Relaxed structures: amorphous Ge22S52.3Te25.7

A learned potential made each cell by melting and quenching, and set its density. DFT then relaxed only the atoms.

A cell of the glass (Ge18S42Te21), relaxed in r2SCAN-D3:
81
Lattice="13.6374 0 0 0 13.6374 0 0 0 13.6374" pbc="T T T"
S 3.506 10.515 0.341
S 3.134 2.702 0.408
S 4.965 5.627 0.554
Te 7.241 12.199 0.614
Ge 5.182 2.187 1.666
S 6.36 8.829 1.74
S 5.919 4.475 1.941
Ge 4.177 9.244 2.049
Te 11.186 5.894 2.067
S 2.74 7.563 2.384
S 10.77 2.267 2.561
S 10.112 12.626 2.918
S 10.764 9.289 3.032
S 0.945 3.172 3.105
S 13.183 6.58 3.203
S 4.196 1.528 3.77
Ge 10.544 4.073 3.84
S 0.417 10.033 3.888
Ge 12.499 8.474 4.136
S 3.948 10.183 4.061
Ge 10.767 0.717 4.155
Ge 2.224 8.778 4.201
Ge 2.747 3.02 4.449
Ge 10.002 10.915 4.354
S 8.451 4.296 4.545
Te 8.334 6.736 4.456
S 3.661 5.023 4.648
S 7.906 10.158 4.648
Ge 13.511 2.577 4.968
S 12.772 0.477 5.052
S 9.061 0.975 5.609
S 11.915 4.016 5.607
S 2.017 7.413 5.95
S 11.921 7.904 6.219
S 5.189 12.267 6.188
S 1.611 2.494 6.347
S 10.934 11.55 6.271
Te 5.191 4.607 6.517
Te 5.594 1.001 6.645
Te 6.5 6.962 6.57
Te 7.063 10.957 6.764
Ge 12.039 9.848 7.234
S 0.487 10.627 7.385
S 9.858 1.023 7.503
Ge 1.643 8.761 7.685
S 3.685 9.409 8.23
Te 8.919 2.9 8.71
S 6.292 0.569 8.936
S 2.805 12.842 8.869
Te 10.772 4.854 9.182
S 0.756 7.387 9.22
S 11.179 9.293 9.189
S 12.713 12.592 9.548
Ge 3.295 10.89 9.85
Ge 4.286 0.468 9.904
S 3.479 2.558 10.119
Te 8.81 12.048 10.124
Te 3.775 5.895 10.157
Ge 11.227 11.193 10.438
S 6.131 6.072 10.458
Te 11.931 0.957 10.661
S 5.389 10.84 10.712
S 1.461 10.577 11.064
Ge 1.398 8.357 11.163
Te 0.561 3.719 11.442
Te 9.358 7.436 11.43
S 3.466 7.774 11.673
Te 11.401 4.176 11.77
S 4.388 0.02 12.079
Te 8.291 0.047 12.206
Ge 4.249 2.237 12.228
S 6.388 2.881 12.262
Ge 6.311 5.099 12.479
S 11.667 10.514 12.532
Te 0.269 1.22 12.595
Te 13.336 7.517 12.92
Te 9.414 9.662 13.048
Ge 5.496 10.71 12.957
Te 8.786 5.446 13.246
S 6.422 8.656 13.33
Te 1.277 5.416 13.58

A cell of the glass (Ge18S43Te21), relaxed in r2SCAN-D3:
82
Lattice="13.6897 0 0 0 13.6897 0 0 0 13.6897" pbc="T T T"
S 4.584 5.922 0.344
S 6.038 11.494 0.433
Te 11.423 12.733 0.382
Ge 5.596 9.317 0.511
Te 11.832 8.797 1.187
Ge 13.312 4.104 1.284
S 11.217 4.789 1.324
S 7.69 4.454 1.471
S 1.282 5.562 1.52
S 7.275 8.19 1.476
S 3.64 8.861 1.54
S 2.629 12.444 1.639
Ge 6.298 6.185 1.739
S 10.008 0.412 1.806
Ge 3.266 10.651 2.839
S 0.106 2.777 3.031
S 3.665 3.227 3.121
Ge 1.731 4.288 3.32
Te 12.497 7.585 3.48
S 8.927 11.33 3.813
Ge 10.326 13.067 3.755
S 5.686 6.259 3.888
S 5.026 11.329 3.97
S 12.392 12.195 3.952
S 1.559 9.883 4.084
Te 10.051 6.605 4.217
S 6.939 2.82 4.441
Ge 5.174 4.164 4.481
Te 5.762 0.725 4.62
S 1.475 5.561 5.131
S 9.904 1.04 5.186
S 7.239 9.024 5.784
Te 13.232 13.484 5.776
Ge 8.751 10.615 5.928
Te 5.017 10.11 6.179
Te 1.897 10.644 6.336
S 1.948 2.085 6.391
Ge 10.517 7.542 6.539
S 12.403 3.589 6.694
Ge 0.905 4.045 6.668
S 4.638 4.488 6.651
S 10.547 9.727 6.94
S 5.295 0.719 6.984
Ge 9.862 0.028 7.167
Ge 3.973 2.469 7.319
S 12.65 7.197 7.251
S 8.141 12.297 7.318
S 11.836 12.681 7.546
S 9.611 5.96 7.898
Ge 11.73 5.305 8.003
S 4.894 8.354 8.248
S 1.505 5.045 8.566
S 9.923 1.664 8.681
Te 2.762 8.976 8.897
S 7.123 3.542 9.149
S 2.225 13.06 9.081
S 13.484 1.692 9.556
S 3.728 2.369 9.56
Te 3.887 11.512 9.694
Te 13.271 10.513 9.92
Ge 0.315 3.826 10.03
Ge 8.243 1.865 10.148
S 11.949 4.718 10.134
Ge 5.308 3.688 10.407
S 4.359 5.713 10.491
Te 9.025 11.674 10.518
Te 6.915 13.402 10.786
Te 13.135 7.862 10.89
Te 1.052 0.304 11.086
S 7.673 6.036 11.919
S 1.373 3.979 11.995
S 5.436 8.815 12.004
Ge 5.549 6.612 12.138
Te 9.607 2.693 12.244
Te 0.638 11.157 12.401
S 5.7 2.898 12.454
Te 1.521 8.44 12.606
Ge 7.579 4.069 12.958
S 13.655 2.889 13.06
Te 9.646 10.909 13.081
Te 11.519 6.496 13.226
Te 3.794 11.99 13.231

A cell of the glass (Ge18S43Te21), relaxed in r2SCAN-D3:
82
Lattice="13.6897 0 0 0 13.6897 0 0 0 13.6897" pbc="T T T"
S 3.017 12.975 0.062
Ge 3.046 10.779 0.438
Te 9.019 3.839 0.522
S 8.813 11.184 0.531
S 12.38 5.367 0.712
Te 12.801 12.66 0.93
Te 4.925 7.813 1.084
Te 6.375 3.747 1.294
Ge 11.515 7.361 1.331
S 9.31 7.572 1.434
S 1.217 9.884 1.441
S 4.934 10.2 1.472
Te 1.925 0.316 1.935
S 1.989 5.891 2.201
S 6.901 13.639 2.423
S 3.8 1.851 2.601
Ge 13.508 5.514 2.642
S 12.599 7.47 3.289
S 1.767 9.976 3.428
Te 10.4 1.952 3.537
Te 11.305 10.671 3.645
S 8.189 12.674 3.679
Ge 5.236 0.648 3.775
S 8.962 3.862 4.136
Ge 2.731 5.889 4.289
S 4.618 4.688 4.434
Te 13.497 3.691 4.478
Ge 0.045 10.836 4.662
S 9.283 0.294 4.85
S 4.291 12.725 5.003
S 7.183 7.204 5.234
S 3.543 7.763 5.199
S 0.568 12.974 5.161
Te 10.481 8.696 5.343
S 6.15 1.787 5.476
S 1.086 5.344 5.697
Ge 5.195 6.371 5.772
S 0.436 9.352 6.295
Te 8.581 3.708 6.51
Ge 5.071 0.268 6.685
S 8.966 9.977 6.797
Ge 7.568 8.312 7.148
Te 11.376 2.199 7.264
Ge 13.666 13.15 7.31
Te 10.125 5.74 7.597
S 11.794 11.962 7.633
S 3.345 1.338 7.661
S 0.021 1.603 7.779
S 6.403 12.593 7.839
S 5.084 5.535 7.851
S 5.695 9.185 8.003
Ge 13.368 10.414 8.105
S 8.396 6.944 8.72
S 1.265 11.926 8.702
Ge 4.762 7.417 8.983
S 2.629 8.032 8.965
S 6.541 2.188 9.28
S 1.816 4.232 9.505
S 13.205 6.67 9.542
Ge 4.331 1.89 9.572
Te 10.176 1.731 9.712
Ge 6.521 13.674 9.776
Ge 1.667 6.406 10.147
Te 12.559 8.917 10.07
S 3.263 3.438 10.798
S 4.497 13.667 10.76
S 8.124 12.866 11.037
Te 11.453 3.751 11.077
S 5.476 7.128 11.069
Te 0.105 1.034 11.633
S 8.567 9.023 11.7
Te 9.481 5.45 11.903
S 3.124 9.993 12.025
Te 13.393 12.003 11.991
S 2.076 6.526 12.33
Ge 3.851 7.918 12.398
Ge 7.218 10.817 12.511
Te 8.556 1.321 12.783
Te 5.738 1.859 13.073
S 11.875 8.982 13.541
Te 11.919 1.536 13.597
Ge 9.618 9.245 13.597

A cell of the glass (Ge18S43Te21), relaxed in r2SCAN-D3:
82
Lattice="13.6897 0 0 0 13.6897 0 0 0 13.6897" pbc="T T T"
Te 3.748 0.016 0.036
Te 0.38 10.557 0.035
Ge 0.139 1.241 0.076
Te 6.585 11.008 0.29
S 12.028 6.352 0.556
S 12.018 0.137 0.853
Te 9.059 2.182 0.921
Ge 13.501 4.721 0.865
S 1.646 5.914 1.27
Te 2.72 10.77 1.337
S 1.38 0.807 1.912
S 7.855 12.21 1.994
Te 3.113 4.194 2.102
S 7.761 8.333 2.388
S 12.906 3.608 2.703
Ge 1.21 2.746 3.087
S 5.096 0.49 3.167
Te 9.748 0.907 3.576
Ge 6.305 12.342 3.6
S 4.982 10.541 3.783
Te 11.283 10.022 3.884
S 5.007 7.001 4.117
Ge 9.275 8.432 4.053
Ge 6.355 8.771 4.068
Te 1.016 12.176 4.305
S 8.178 2.563 4.352
S 10.092 6.372 4.41
S 12.645 13.447 4.635
Ge 6.409 1.346 4.824
S 1.576 2.311 5.219
S 13.534 6.338 5.326
S 6.969 13.001 5.63
S 7.838 9.058 5.694
S 4.888 2.622 5.787
Ge 13.331 1.449 5.907
S 11.627 2.886 5.976
Ge 11.503 6.904 6.066
S 2.966 5.263 6.327
Ge 4.623 6.738 6.307
S 1.448 10.903 6.257
Te 11.325 9.467 6.582
S 4.338 8.856 6.869
Te 10.061 13.415 7.121
Ge 1.043 6.056 7.172
Te 3.284 12.211 7.262
S 6.303 5.755 7.422
Ge 5.727 3.591 7.632
S 0.173 0.714 7.939
Ge 12.047 3.934 7.913
S 10.877 5.823 7.922
S 7.641 2.632 8.23
S 0.514 4.223 8.341
S 1.2 7.765 8.523
Ge 11.805 0.683 8.842
Te 8.415 12.201 8.95
Ge 4.387 8.914 9.104
Te 3.88 3.018 9.384
S 4.856 0.815 9.643
S 11.255 2.723 9.618
Te 12.706 11.081 9.642
S 6.516 9.108 9.743
Te 3.045 11.083 9.697
Te 3.094 6.807 10.003
Ge 6.891 1.643 10.11
Te 10.36 9.774 10.189
S 8.45 5.984 10.257
S 8.426 0.129 10.717
S 12.192 13.188 10.725
Ge 6.942 7.392 11.118
S 11.618 7.87 11.241
S 6.697 3.033 11.839
S 5.089 6.532 11.921
Ge 9.794 6.784 11.867
Te 1.5 8.567 12.012
Te 1.587 13.62 11.972
S 8.693 3.226 12.295
S 5.638 12.706 12.558
S 8.286 8.244 12.684
S 0.064 3.279 12.858
S 10.403 5.292 13.437
Te 3.981 8.844 13.363
S 10.314 0.401 13.485

A cell of the glass (Ge18S42Te21), relaxed in r2SCAN-D3:
81
Lattice="13.6374 0 0 0 13.6374 0 0 0 13.6374" pbc="T T T"
S 9.514 12.978 0.226
Ge 3.6 10.77 0.434
S 9.382 3.137 0.57
Ge 11.741 12.997 0.584
S 12.552 1.44 0.651
Te 6.18 11.241 0.73
Te 2.213 3.623 0.811
Te 2.303 13.002 0.972
S 6.136 4.686 1.056
S 2.724 8.966 1.443
S 6.468 1.109 1.637
Ge 12.925 5.534 1.668
Ge 7.547 3.075 1.801
Ge 11.044 2.453 1.925
S 1.487 5.611 2.003
Te 12.151 7.989 1.987
Te 6.818 9.006 2.133
S 12.217 11.775 2.421
S 5.639 5.71 2.79
S 11.879 4.138 3.085
S 10.231 1.037 3.441
Ge 2.797 9.347 3.639
Te 3.96 2.171 3.825
Ge 12.06 13.44 3.835
S 0.3 1.011 3.873
S 7.836 3.246 3.977
S 4.021 11.114 4.15
Ge 5.755 4.014 4.277
Ge 6.113 10.243 4.295
Ge 13.159 8.146 4.36
S 3.5 7.432 4.546
S 9.172 6.842 4.587
S 0.86 9.915 4.584
S 7.229 12.226 4.689
S 0.062 6.078 5.09
S 2.376 3.4 5.167
Te 8.822 8.894 5.849
Ge 13.432 1.01 6.034
S 9.879 5.523 5.978
S 6.39 8.863 6.003
S 11.986 12.94 6.016
S 11.819 8.584 6.137
S 5.582 5.077 6.212
S 12.432 2.987 6.329
Ge 11.914 6.343 6.425
S 8.055 12.048 6.535
Te 2.914 7.552 6.905
Ge 2.574 2.52 7.207
S 1.426 0.597 7.454
S 7.983 3.086 7.603
S 4.58 1.733 7.702
Te 3.743 9.956 7.824
Ge 5.822 3.59 7.887
S 6.585 12.56 7.923
Ge 13.078 3.641 8.335
Te 1.218 11.013 8.498
S 1.655 4.042 8.557
S 12.172 5.673 8.564
S 8.574 1.761 9.078
Te 0.133 8.651 9.243
S 7.577 9.438 9.319
Te 11.292 10.348 9.28
Te 5.924 6.829 9.592
S 4.994 4.531 9.694
S 12.324 2.235 9.909
Ge 7.032 11.623 10.02
S 9.336 12.358 10.09
Te 10.104 2.92 10.541
S 9.6 6.719 10.523
Ge 9.384 8.937 10.504
Te 1.822 8.02 11.523
Te 3.574 10.089 11.549
S 6.224 7.061 11.911
Ge 10.018 11.699 12.112
Te 12.593 11.787 12.121
Te 0.943 4.522 12.2
Te 8.408 6.095 12.514
Te 3.312 0.874 12.574
S 9.24 9.666 12.6
Te 6.075 0.775 12.924
S 12.41 4.848 13.219

A cell of the glass (Ge18S43Te21), relaxed in r2SCAN-D3:
82
Lattice="13.6897 0 0 0 13.6897 0 0 0 13.6897" pbc="T T T"
S 6.563 9.144 1.057
S 8.76 13.014 1.376
S 13.171 10.568 1.467
Ge 0.9 12.298 1.492
S 13.324 0.434 1.6
Ge 11.401 7.125 1.642
S 10.091 8.938 1.585
S 2.631 8.869 1.931
Ge 4.774 2.965 1.972
S 6.542 4.343 2.128
Te 8.113 7.584 2.076
S 10.366 5.403 2.518
S 5.272 0.881 2.592
Ge 0.568 9.108 2.714
Te 8.37 2.905 2.816
S 13.226 7.171 2.922
S 3.052 3.866 3.093
Te 7.735 11.527 3.059
S 2.369 12.68 3.126
S 5.281 6.917 3.489
Ge 3.556 8.246 3.87
Te 6.784 1.399 4.421
Ge 3.977 5.364 4.447
Te 10.023 11.373 4.493
Te 10.977 1.589 4.812
S 0.546 9.853 4.836
Ge 2.269 11.213 4.809
S 4.21 10.084 4.94
S 2.347 6.79 5.058
Te 9.743 5.365 5.207
Te 9.563 8.098 5.439
Te 13.56 1.528 5.615
S 5.173 4.552 6.134
Te 0.282 4.092 6.568
S 2.32 12.499 6.643
Te 4.156 2.45 6.675
S 11.693 8.412 6.663
Ge 8.952 12.357 6.708
Te 6.358 12.558 6.948
Te 9.501 1.259 7.084
S 12.54 11.965 7.506
Te 8.321 4.779 7.787
Te 7.138 7.368 7.838
Ge 11.431 10.1 8.088
Ge 0.95 11.516 8.127
S 1.343 9.337 8.183
Te 5.618 10.26 8.205
S 9.349 10.832 8.344
Te 2.164 3.278 8.356
S 5.054 6.795 9.029
Te 10.5 5.148 9.432
S 0.668 6.519 9.897
S 1.586 12.665 9.927
S 12.216 1.705 10.013
Ge 0.296 8.713 10.053
S 11.876 9.422 10.166
S 8.881 0.581 10.316
S 5.528 3.802 10.493
Te 6.942 10.697 10.6
Ge 5.645 5.966 11.03
Ge 10.356 2.01 11.237
S 5.362 0.385 11.36
S 9.585 4.116 11.374
Te 0.257 2.096 11.645
S 7.498 7.018 11.739
Ge 0.806 11.642 11.773
S 1.228 9.461 11.917
S 5.04 10.007 11.878
Ge 7.493 0.302 12.063
Te 1.187 5.896 12.161
S 12.359 12.155 12.208
Ge 5.484 2.432 12.261
S 12.678 5.168 12.815
S 4.386 6.553 12.795
Ge 5.941 8.187 12.85
S 11.652 6.937 13.122
Ge 12.658 0.465 13.167
S 8.371 12.237 13.209
S 7.43 2.163 13.306
S 10.677 1.454 13.379
S 2.189 12.418 13.351
S 3.809 2.939 13.63
